Relaxed structures from a DFT study of these cases:
- O in place of one Ti atom 0.2 Å below the Si/Ti-terminated Ti5Si3(0001) surface
- O in place of one Ti atom 1.1 Å below the Si/Ti-terminated Ti5Si3(0001) surface
- O in place of one Ti atom 3.8 Å below the Si/Ti-terminated Ti5Si3(0001) surface
- O in place of one Ti atom 5.1 Å below the Si/Ti-terminated Ti5Si3(0001) surface

They can include metastable forms, forms that only their symmetry keeps from distorting, and reference structures, such as a clean host or a free molecule. Many lattices were held, and may come from another functional. Learned potentials proposed many of the starting structures, and made any amorphous part.

A slab (1 O, 18 Si and 27 Ti atoms), relaxed in rev-vdW-DF2 with the first 16 atoms held:
46
Lattice="7.4436 0 0 -3.7218 6.4463 0 0 0 26.3" pbc="T T F"
Si 2.915 0 5.5
Ti 5.585 0 5.5
Ti 0.929 1.609 5.5
Si -1.458 2.524 5.5
Si 2.264 3.922 5.5
Ti -2.793 4.837 5.5
Ti 3.722 2.149 6.776
Ti 0 4.298 6.776
Ti 1.858 0 8.052
Si 4.529 0 8.052
Ti -0.929 1.609 8.052
Si 1.458 2.524 8.052
Si -2.264 3.922 8.052
Ti 2.793 4.837 8.052
Ti 3.722 2.149 9.328
Ti 0 4.298 9.328
Si 2.919 0 10.588
Ti 5.598 0 10.62
Ti 0.921 1.6 10.595
Si -1.462 2.531 10.609
Si 2.26 3.915 10.609
Ti 4.643 4.847 10.595
Ti 3.721 2.142 11.876
Ti -0.001 4.304 11.876
Ti 1.836 0 13.104
Si 1.451 2.52 13.149
Si 5.173 3.927 13.149
Si 4.5 0 13.206
Ti 6.505 1.598 13.169
Ti 2.783 4.849 13.169
Ti 3.724 2.187 14.429
Ti 0.002 4.259 14.429
Si 2.956 0 15.563
Ti 5.615 0 15.694
Ti 0.851 1.526 15.676
Ti 4.573 4.921 15.676
Si 5.919 2.631 15.788
Si 2.197 3.816 15.788
O 7.393 0 16.82
Ti 3.72 1.899 17.166
Ti -0.001 4.547 17.166
Ti -0.76 1.522 17.997
Si 1.527 2.758 18.044
Si 5.249 3.689 18.044
Ti 2.962 4.925 17.997
Si 4.758 0 18.499

A slab (1 O, 18 Si and 27 Ti atoms), relaxed in rev-vdW-DF2 with the first 16 atoms held:
46
Lattice="7.4436 0 0 -3.7218 6.4463 0 0 0 26.3" pbc="T T F"
Si 2.915 0 5.5
Ti 5.585 0 5.5
Ti 0.929 1.609 5.5
Si -1.458 2.524 5.5
Si 2.264 3.922 5.5
Ti -2.793 4.837 5.5
Ti 3.722 2.149 6.776
Ti 0 4.298 6.776
Ti 1.858 0 8.052
Si 4.529 0 8.052
Ti -0.929 1.609 8.052
Si 1.458 2.524 8.052
Si -2.264 3.922 8.052
Ti 2.793 4.837 8.052
Ti 3.722 2.149 9.328
Ti 0 4.298 9.328
Ti 5.598 0.004 10.611
Ti 0.922 1.597 10.603
Si -1.455 2.537 10.611
Si 2.253 3.921 10.605
Ti 4.64 4.849 10.598
Si -0.801 6.438 10.594
Ti 3.717 2.143 11.857
Ti 0.002 4.304 11.897
Ti 1.824 0.012 13.105
Ti 6.516 1.575 13.147
Si -2.225 3.919 13.147
Ti 2.81 4.851 13.135
Si 1.436 2.562 13.166
Si 0.776 6.411 13.189
Ti 3.724 2.161 14.357
Ti -0.008 4.287 14.643
Si 2.9 0.071 15.53
Si 5.914 2.491 15.609
Si 2.324 3.886 15.581
Ti -2.779 4.857 15.642
Ti 0.916 1.643 15.676
Ti 1.808 6.431 15.72
Ti 3.692 2.108 17.072
Ti 1.821 4.258 18.001
Ti -0.992 5.879 17.976
Ti -1.003 2.54 18.096
Si 4.407 4.273 18.152
Si 5.07 0.314 18.307
Si 1.434 1.73 18.257
O -1.395 4.244 18.982

A slab (1 O, 18 Si and 27 Ti atoms), relaxed in rev-vdW-DF2 with the first 16 atoms held:
46
Lattice="7.4436 0 0 -3.7218 6.4463 0 0 0 26.3" pbc="T T F"
Si 2.915 0 5.5
Ti 5.585 0 5.5
Ti 0.929 1.609 5.5
Si -1.458 2.524 5.5
Si 2.264 3.922 5.5
Ti -2.793 4.837 5.5
Ti 3.722 2.149 6.776
Ti 0 4.298 6.776
Ti 1.858 0 8.052
Si 4.529 0 8.052
Ti -0.929 1.609 8.052
Si 1.458 2.524 8.052
Si -2.264 3.922 8.052
Ti 2.793 4.837 8.052
Ti 3.722 2.149 9.328
Ti 0 4.298 9.328
Ti 5.598 0.002 10.605
Ti 0.924 1.597 10.605
Si -1.457 2.536 10.602
Si 2.255 3.917 10.602
Ti 4.643 4.847 10.605
Si -0.797 6.441 10.602
Ti 3.722 2.149 11.869
Ti 0 4.298 11.898
Ti 1.853 0.004 13.142
Ti 6.514 1.603 13.142
Si 1.452 2.536 13.149
Si -2.252 3.922 13.149
Ti 2.798 4.84 13.142
Si 0.8 6.436 13.149
Ti 3.722 2.149 14.419
Ti 0 4.298 14.548
Ti 5.65 0.021 15.605
Ti 0.915 1.543 15.605
Ti 4.6 4.883 15.605
Si 2.975 0.024 15.745
Si 5.935 2.565 15.745
Si 2.254 3.858 15.745
Ti 3.721 2.149 17.139
Si 1.307 2.835 17.918
Si -1.92 3.897 17.917
Si 0.613 6.161 17.917
Ti 1.682 0.097 18.065
Ti 6.519 1.409 18.065
Ti 2.964 4.941 18.065
O 7.443 0 19.002

A slab (1 O, 18 Si and 27 Ti atoms), relaxed in rev-vdW-DF2 with the first 16 atoms held:
46
Lattice="7.4436 0 0 -3.7218 6.4463 0 0 0 26.3" pbc="T T F"
Si 2.915 0 5.5
Ti 5.585 0 5.5
Ti 0.929 1.609 5.5
Si -1.458 2.524 5.5
Si 2.264 3.922 5.5
Ti -2.793 4.837 5.5
Ti 3.722 2.149 6.776
Ti 0 4.298 6.776
Ti 1.858 0 8.052
Si 4.529 0 8.052
Ti -0.929 1.609 8.052
Si 1.458 2.524 8.052
Si -2.264 3.922 8.052
Ti 2.793 4.837 8.052
Ti 3.722 2.149 9.328
Ti 0 4.298 9.328
Ti 5.634 0.025 10.562
Ti 0.942 1.573 10.586
Si -1.434 2.563 10.609
Si 2.234 3.94 10.592
Ti 4.646 4.84 10.589
Si -0.768 6.407 10.636
Ti 3.68 2.21 11.817
Ti 0.084 4.284 12.105
Si 4.526 0.157 12.994
Ti -0.894 1.581 13.075
Ti 2.851 4.818 13.076
Ti -1.944 6.396 13.105
Si 1.462 2.401 13.164
Si -2.228 3.859 13.193
O 0.971 5.066 13.825
Ti 3.663 2.089 14.397
Si 5.936 2.444 15.535
Ti 1.743 6.273 15.489
Ti 0.844 1.442 15.607
Ti 4.541 4.785 15.69
Si -0.853 6.362 15.652
Si 2.203 3.672 15.754
Ti -0.115 4.159 16.96
Ti 3.771 2.067 17.129
Ti 6.501 1.446 17.914
Ti 2.777 4.736 18.017
Ti -1.862 6.361 18.049
Si 1.415 2.425 18.121
Si 0.799 6.296 18.116
Si 5.147 3.88 18.301

A slab (1 O, 18 Si and 27 Ti atoms), relaxed in rev-vdW-DF2 with the first 16 atoms held:
46
Lattice="7.4436 0 0 -3.7218 6.4463 0 0 0 26.3" pbc="T T F"
Si 2.915 0 5.5
Ti 5.585 0 5.5
Ti 0.929 1.609 5.5
Si -1.458 2.524 5.5
Si 2.264 3.922 5.5
Ti -2.793 4.837 5.5
Ti 3.722 2.149 6.776
Ti 0 4.298 6.776
Ti 1.858 0 8.052
Si 4.529 0 8.052
Ti -0.929 1.609 8.052
Si 1.458 2.524 8.052
Si -2.264 3.922 8.052
Ti 2.793 4.837 8.052
Ti 3.722 2.149 9.328
Ti 0 4.298 9.328
Ti 5.604 0.011 10.61
Ti 0.914 1.577 10.565
Si -1.445 2.551 10.636
Si 2.226 3.911 10.635
Ti 4.623 4.847 10.579
Si -0.81 6.429 10.582
Ti 3.741 2.126 11.833
Ti -0.033 4.346 12.004
Si 1.514 2.567 13.034
Ti 1.785 0.031 13.09
Si 5.116 3.957 13.131
Ti 2.769 4.876 13.124
Si 4.508 0.02 13.19
Ti -0.944 1.722 13.287
Ti 3.661 2.136 14.389
O -0.32 3.013 15.021
Si 2.261 3.876 15.553
Ti 4.522 4.897 15.631
Si -0.809 6.373 15.568
Ti 0.883 1.504 15.671
Ti 1.832 6.357 15.669
Si 5.688 2.411 15.815
Ti -0.018 4.146 16.797
Ti 3.481 2.046 17.133
Si 5.154 3.79 18.038
Ti 2.697 4.698 17.988
Ti -1.973 6.331 17.954
Ti 6.347 1.42 18.093
Si 0.673 6.268 18.163
Si 1.239 2.393 18.254

A slab (1 O, 18 Si and 27 Ti atoms), relaxed in rev-vdW-DF2 with the first 16 atoms held:
46
Lattice="7.4436 0 0 -3.7218 6.4463 0 0 0 26.3" pbc="T T F"
Si 2.915 0 5.5
Ti 5.585 0 5.5
Ti 0.929 1.609 5.5
Si -1.458 2.524 5.5
Si 2.264 3.922 5.5
Ti -2.793 4.837 5.5
Ti 3.722 2.149 6.776
Ti 0 4.298 6.776
Ti 1.858 0 8.052
Si 4.529 0 8.052
Ti -0.929 1.609 8.052
Si 1.458 2.524 8.052
Si -2.264 3.922 8.052
Ti 2.793 4.837 8.052
Ti 3.722 2.149 9.328
Ti 0 4.298 9.328
Si 2.977 0 10.576
Ti 5.629 0 10.615
Si -1.488 2.586 10.58
Si 2.233 3.86 10.58
Ti 0.879 1.505 10.66
Ti -2.842 4.941 10.66
O 7.344 0 11.783
Ti 3.751 2.161 11.879
Ti 0.029 4.286 11.879
Si 4.483 0 13.149
Ti -0.863 1.509 13.116
Ti 2.859 4.937 13.117
Si 1.524 2.571 13.198
Si -2.198 3.875 13.199
Ti 3.74 2.108 14.458
Ti 0.019 4.338 14.458
Ti 5.662 0 15.651
Ti 0.946 1.566 15.744
Si -1.439 2.546 15.673
Si 2.282 3.899 15.675
Ti -2.776 4.88 15.746
Si 3.019 0 15.828
Ti 3.769 2.204 17.166
Ti 0.045 4.242 17.166
Ti -0.894 1.608 18.076
Ti 2.827 4.836 18.077
Ti 1.945 0 18.184
Si 4.587 0 18.202
Si 1.484 2.48 18.319
Si -2.238 3.966 18.322

A slab (1 O, 18 Si and 27 Ti atoms), relaxed in rev-vdW-DF2 with the first 16 atoms held:
46
Lattice="7.4436 0 0 -3.7218 6.4463 0 0 0 26.3" pbc="T T F"
Si 2.915 0 5.5
Ti 5.585 0 5.5
Ti 0.929 1.609 5.5
Si -1.458 2.524 5.5
Si 2.264 3.922 5.5
Ti -2.793 4.837 5.5
Ti 3.722 2.149 6.776
Ti 0 4.298 6.776
Ti 1.858 0 8.052
Si 4.529 0 8.052
Ti -0.929 1.609 8.052
Si 1.458 2.524 8.052
Si -2.264 3.922 8.052
Ti 2.793 4.837 8.052
Ti 3.722 2.149 9.328
Ti 0 4.298 9.328
Si 2.935 0 10.601
Ti 5.606 0 10.608
Ti 0.914 1.584 10.583
Si 5.978 2.527 10.615
Si 2.256 3.919 10.615
Ti 4.635 4.862 10.583
Ti 3.724 2.159 11.873
Ti 0.003 4.287 11.873
Si 4.463 0 13.102
Ti 6.556 1.514 13.199
Si 1.501 2.57 13.166
Si -2.221 3.876 13.166
Ti 2.834 4.933 13.199
Ti 3.723 2.118 14.447
Ti 0.002 4.328 14.447
O 7.321 0 14.535
Ti 5.621 0 15.683
Ti 0.857 1.497 15.653
Si 5.928 2.613 15.716
Si 2.206 3.834 15.717
Ti 4.579 4.95 15.653
Si 2.989 0 15.811
Ti 3.719 2.176 17.167
Ti -0.003 4.27 17.167
Ti 1.87 0 18.142
Ti 6.492 1.606 18.074
Ti 2.77 4.84 18.074
Si 4.536 0 18.234
Si 1.424 2.476 18.251
Si 5.146 3.97 18.251
